Relaxed crystal structures

Mg(IO3)2 (P21), relaxed in r2SCAN+rVV10:
{"group": "P2_1", "cell": {"a": 5.493, "b": 4.936, "c": 9.481, "beta": 89.7}, "sites": [["Mg", "2a", 0.2653, 0.088, 0.7454], ["I", "2a", 0.7604, 0.0215, 0.9307], ["I", "2a", 0.2342, 0.01, 0.4012], ["O", "2a", 0.486, 0.8474, 0.8733], ["O", "2a", 0.8328, 0.8048, 0.079], ["O", "2a", 0.9678, 0.8587, 0.8062], ["O", "2a", 0.9511, 0.82, 0.3913], ["O", "2a", 0.3435, 0.8687, 0.5661], ["O", "2a", 0.4128, 0.8051, 0.2797]]}

Ba2Sr(O2)3 (Immm), relaxed in r2SCAN+rVV10:
{"group": "Immm", "cell": {"a": 11.135, "b": 3.688, "c": 6.77}, "sites": [["Sr", "2a", 0, 0, 0], ["Ba", "4e", 0.3317, 0, 0], ["O", "4i", 0, 0, 0.3903], ["O", "8m", 0.3451, 0, 0.3906]]}

Ba2Ca(O2)3 (Immm), relaxed in r2SCAN+rVV10:
{"group": "Immm", "cell": {"a": 10.949, "b": 3.572, "c": 6.801}, "sites": [["Ca", "2a", 0, 0, 0], ["Ba", "4e", 0.3296, 0, 0], ["O", "4i", 0, 0, 0.3904], ["O", "8m", 0.3551, 0, 0.3911]]}

SrCa2(O2)3 (C2/c), relaxed in r2SCAN+rVV10:
{"group": "C2/c", "cell": {"a": 6.935, "b": 10.973, "c": 7.145, "beta": 118.86}, "sites": [["Sr", "4e", 0, 0.8893, 0.25], ["Ca", "4e", 0, 0.2182, 0.25], ["Ca", "4e", 0, 0.5487, 0.25], ["O", "8f", 0.2752, 0.0595, 0.4121], ["O", "8f", 0.2541, 0.3814, 0.4167], ["O", "8f", 0.2554, 0.7145, 0.4124]]}

BaCa2(O2)3 (C2/c), relaxed in r2SCAN+rVV10:
{"group": "C2/c", "cell": {"a": 21.063, "b": 3.722, "c": 7.286, "beta": 119.82}, "sites": [["Ba", "4e", 0, 0.0022, 0.25], ["Ca", "8f", 0.1716, 0.6175, 0.2519], ["O", "8f", 0.0405, 0.4983, 0.0586], ["O", "8f", 0.2011, 0.1197, 0.0927], ["O", "8f", 0.1458, 0.8893, 0.9188]]}

Ba2Ca(O2)3 (C2/c), relaxed in r2SCAN+rVV10:
{"group": "C2/c", "cell": {"a": 22.141, "b": 3.757, "c": 7.465, "beta": 119.62}, "sites": [["Ca", "4e", 0, 0.1181, 0.25], ["Ba", "8f", 0.1612, 0.5022, 0.2447], ["O", "8f", 0.0255, 0.6128, 0.0873], ["O", "8f", 0.1974, -0.0039, 0.0479], ["O", "8f", 0.1206, -0.0011, 0.935]]}

Ba2Mg(O2)3 (C2/c), relaxed in r2SCAN+rVV10:
{"group": "C2/c", "cell": {"a": 21.335, "b": 3.611, "c": 7.852, "beta": 123.49}, "sites": [["Mg", "4e", 0, 0.0184, 0.25], ["Ba", "8f", 0.1524, 0.5015, 0.229], ["O", "8f", 0.0002, 0.5071, 0.0951], ["O", "8f", 0.1956, -0.0359, 0.0435], ["O", "8f", 0.1142, 0.0376, 0.9222]]}

Ra2Ca(O2)3 (C2/c), relaxed in r2SCAN+rVV10:
{"group": "C2/c", "cell": {"a": 22.32, "b": 3.851, "c": 7.766, "beta": 120.67}, "sites": [["Ca", "4e", 0, 0.1155, 0.25], ["Ra", "8f", 0.159, 0.5011, 0.2412], ["O", "8f", 0.0202, 0.6126, 0.0902], ["O", "8f", 0.1958, -0.0066, 0.0451], ["O", "8f", 0.1187, -0.0062, 0.9324]]}

Ba2Ca(O2)3 (P21/c), relaxed in r2SCAN+rVV10:
{"group": "P2_1/c", "cell": {"a": 9.763, "b": 5.399, "c": 5.365, "beta": 103.26}, "sites": [["Ca", "2a", 0, 0, 0], ["Ba", "4e", 0.3205, 0.5073, 0.1736], ["O", "4e", 0.0438, 0.5825, 0.0972], ["O", "4e", 0.2406, 0.0161, 0.145], ["O", "4e", 0.3957, 0.012, 0.2052]]}

Ba2Ca(O2)3 (C2/m), relaxed in r2SCAN+rVV10:
{"group": "C2/m", "cell": {"a": 7.793, "b": 3.554, "c": 9.918, "beta": 104.24}, "sites": [["Ba", "4i", 0.323, 0, 0.3222], ["Ca", "2a", 0, 0, 0], ["O", "4i", 0.0718, 0, 0.4632], ["O", "4i", 0.2974, 0, 0.8995], ["O", "4i", 0.4292, 0, 0.8134]]}
